Relaxed structures from a DFT study of interstitial O in a stack of amorphous Ta2O5 between TiN(001) electrodes

They can include metastable forms and reference structures, such as a clean host or a free molecule. Learned potentials proposed many of the starting structures, and made any amorphous part.

A periodic cell (N65O101Ta40Ti65), relaxed in r2SCAN:
271
Lattice="10.79 0 0 0 10.79 0 -0.1678 -0.109 26.7477" pbc="T T T"
Ti 5.949 0.052 0.041
N 8.033 0.492 0.014
Ti 7.632 2.561 0.04
Ti 5.114 4.25 0.002
N 7.192 4.658 0.028
N 0.572 5.48 0.011
N 4.704 6.291 0.047
Ti 6.685 6.647 0.019
Ti 0.141 7.539 0.001
Ti 1.782 10.124 0.05
Ti 4.254 8.401 0.062
N 3.866 10.466 0.079
Ti 9.691 3.015 1.992
N 6.775 6.721 2.049
Ti 8.868 7.103 1.963
Ti 6.329 8.808 2.01
N 8.436 9.204 1.999
N 5.949 0.085 2.113
Ti 8.024 0.511 2.107
N 10.104 0.922 2.063
Ti 1.403 1.34 2.107
N 3.46 1.748 2.072
Ti 5.54 2.143 2.064
N 7.609 2.571 2.097
N 0.979 3.412 2.055
Ti 3.039 3.812 2.114
N 5.124 4.224 2.08
Ti 7.206 4.638 2.105
N 9.277 5.063 2.077
Ti 0.56 5.481 2.081
N 2.631 5.884 2.079
Ti 4.698 6.287 2.119
N 0.144 7.551 2.078
Ti 2.211 7.962 2.059
N 4.276 8.382 2.119
Ti 10.515 9.632 2.08
N 1.796 10.051 2.091
Ti 3.862 10.482 2.122
Ti 8.412 9.193 4.047
Ti 5.964 0.076 4.218
N 8.027 0.489 4.201
Ti 10.094 0.927 4.202
N 1.389 1.336 4.198
Ti 3.473 1.751 4.228
N 5.538 2.156 4.206
Ti 7.611 2.566 4.173
N 9.687 2.999 4.169
Ti 0.97 3.402 4.189
N 3.045 3.817 4.196
Ti 5.111 4.233 4.202
N 7.197 4.65 4.178
Ti 9.279 5.068 4.224
N 0.554 5.479 4.22
Ti 2.623 5.894 4.215
N 4.701 6.308 4.201
Ti 6.783 6.739 4.185
N 8.851 7.138 4.154
Ti 0.125 7.546 4.188
N 2.215 7.969 4.191
Ti 4.298 8.379 4.209
N 6.363 8.793 4.184
N 10.5 9.625 4.179
Ti 1.812 10.049 4.156
N 3.88 10.459 4.242
O 8.389 9.197 6.1
Ti 7.205 4.648 6.248
Ti 10.603 9.625 6.194
N 5.973 0.069 6.32
Ti 8.036 0.542 6.294
N 10.103 0.917 6.321
Ti 1.376 1.329 6.296
N 3.459 1.753 6.328
N 7.627 2.572 6.308
Ti 9.673 3.013 6.324
N 0.958 3.404 6.335
Ti 3.021 3.819 6.276
N 5.109 4.237 6.284
N 9.267 5.078 6.323
N 2.624 5.897 6.329
Ti 4.701 6.336 6.295
N 6.778 6.73 6.31
Ti 8.851 7.097 6.328
N 0.136 7.546 6.302
Ti 2.207 7.965 6.33
Ti 6.331 8.8 6.332
N 1.797 10.045 6.315
Ti 5.571 2.136 6.36
Ti 0.545 5.486 6.357
N 4.3 8.382 6.363
Ti 3.858 10.448 6.385
N 9.822 9.435 7.994
Ti 5.1 4.314 8.306
N 7.187 4.641 8.292
Ti 6.124 0.08 8.39
Ti 10.061 0.966 8.393
N 1.4 1.34 8.409
Ti 3.363 1.864 8.389
N 5.565 2.196 8.449
Ti 7.682 2.662 8.394
N 9.701 2.971 8.45
Ti 0.948 3.337 8.442
N 3.009 3.833 8.359
Ti 9.213 5.045 8.394
Ti 2.652 5.876 8.385
N 4.676 6.291 8.433
Ti 6.755 6.671 8.435
Ti 0.104 7.633 8.404
N 2.242 7.961 8.424
N 8.034 0.5 8.451
N 8.781 7.118 8.47
Ti 4.278 8.268 8.479
N 6.387 8.773 8.45
Ti 1.898 10.055 8.451
N 3.961 10.482 8.461
N 0.539 5.504 8.584
N 10.722 9.677 8.973
Ti 8.233 9.017 9.058
O 4.855 4.089 10.35
O 3.643 1.714 10.429
O 6.703 6.183 10.428
O 5.885 0.294 10.477
Ta 5.713 2.28 10.51
O 9.341 5.119 10.534
Ta 3.849 10.548 10.471
O 0.318 7.511 10.641
O 1.946 10.038 10.565
O 7.381 3.234 10.669
O 0.848 3.425 10.664
Ta 0.511 5.56 10.686
O 2.522 5.632 10.729
O 4.299 8.652 10.704
O 10.413 0.764 10.802
O 8.727 9.194 10.876
Ta 0.121 9.528 10.917
Ta 7.692 5.183 11.552
Ta 4.066 5.072 11.748
Ta 0.452 2.041 11.957
O 5.477 2.015 12.42
O 4.492 6.724 12.416
O 8.167 6.942 12.414
O 4.296 10.551 12.535
O 6.024 4.627 12.62
O 0.183 5.291 12.613
O 1.409 0.593 12.728
O 10.306 9.247 12.743
Ta 4.216 8.572 12.773
Ta 8.262 8.74 12.812
O 6.334 9.166 12.826
O 9.738 2.512 12.968
O 2.351 8.779 13.002
O 3.388 4.045 13.09
O 8.014 0.128 13.203
Ta 6.06 0.454 13.275
O 1.235 3.126 13.624
O 8.374 4.557 13.567
Ta 1.102 9.926 14.05
Ta 10.394 4.244 14.085
O 7.096 2.224 14.288
Ta 6.614 4.199 14.441
O 4.435 8.21 14.624
O 10.379 0.249 14.663
Ta 8.786 1.226 14.736
O 8.648 8.497 14.657
Ta 2.724 3.826 14.929
O 6.104 6.025 14.892
O 5.504 0.081 14.993
O 9.974 5.924 15.077
O 0.508 8.417 15.089
O 4.908 3.618 15.281
O 3.348 5.625 15.336
O 2.219 10.513 15.402
O 9.502 2.924 15.523
O 0.948 4.249 15.681
O 2.891 2.196 15.878
Ta 4.687 6.854 15.921
Ta 9.839 7.554 15.861
O 7.88 0.288 16.03
O 7.165 4.161 16.431
O 8.111 7.352 16.932
Ta 6.062 10.59 16.858
Ta 2.185 0.813 17.01
O 0.522 1.607 16.973
O 5.438 8.724 16.973
O 5.787 1.704 17.234
Ta 10.377 3.368 17.326
Ta 5.515 3.51 17.325
O 3.327 7.352 17.288
O 5.654 5.865 17.436
O 4.108 10.701 17.528
O 9.271 4.956 17.555
O -0.041 7.712 17.611
O 3.685 3.858 17.77
Ta 7.589 5.834 17.767
O 1.875 9.755 17.91
Ta 3.669 8.882 18.245
O 1.012 4.064 18.293
O 7.219 10.419 18.382
O 10.079 10.224 18.45
O 9.52 2.635 18.791
O 2.353 1.58 18.873
O 6.125 3.731 19.097
Ta 0.458 8.791 19.073
Ta 2.581 3.773 19.309
O 7.773 6.375 19.571
O 2.438 8.193 19.74
O 4.98 8.904 19.655
Ta 8.601 10.338 19.677
O 2.767 5.447 19.98
O 9.414 8.561 20.01
O 0.374 7.102 20.315
O 6.032 1.067 20.355
O 1.052 10.385 20.377
O 3.859 2.838 20.494
O 9.769 4.828 20.52
Ta 2.144 0.979 20.744
O 9.244 0.972 20.721
Ta 9.299 6.628 20.715
Ta 9.435 2.915 20.769
O 1.237 2.967 20.803
Ta 5.742 2.893 20.941
O 7.384 9.609 20.973
Ta 5.548 10.088 20.992
O 3.681 0.051 21.129
O 7.693 3.171 21.118
Ta 2.187 6.864 21.258
O 5.618 4.534 22.061
O 3.838 6.518 22.121
O 1.13 5.44 22.232
O 8.865 6.814 22.479
O 1.508 1.337 22.619
O 10.005 3.002 22.625
O 5.438 9.218 22.646
O 5.523 1.976 22.656
O 1.868 8.097 22.663
O 10.346 9.812 22.714
Ta 1.365 3.661 22.791
O 3.131 3.914 23.017
Ta 4.655 5.354 23.426
Ta 0.463 0.106 23.698
O 5.883 6.677 24.203
O 7.875 8.553 24.447
Ta 5.382 1.91 24.52
Ta 9.012 6.949 24.478
Ta 5.895 8.768 24.46
Ta 9.329 3.024 24.596
O 0.679 3.425 24.592
O 9.014 4.996 24.559
O 2.834 6.031 24.625
O 0.056 7.385 24.623
Ta 2.103 7.799 24.565
O 5.852 -0.035 24.724
O 9.92 1.052 24.665
O 3.57 1.594 24.742
O 7.495 2.48 24.652
O 5.106 3.943 24.727
O 3.967 8.443 24.738
O 1.614 9.809 24.737
N 9.531 2.894 26.633
N 8.672 7.034 26.581
N 6.156 8.656 26.599
Ti 9.919 0.755 26.74
N 1.231 1.235 26.722
Ti 3.252 1.618 26.651
N 5.392 2.028 26.696
Ti 0.895 3.335 26.688
N 2.891 3.698 26.735
Ti 9.089 4.965 26.703
Ti 2.527 5.72 26.732
N 2.044 7.855 26.682
Ti 8.292 9.172 26.737
N 10.33 9.53 26.706
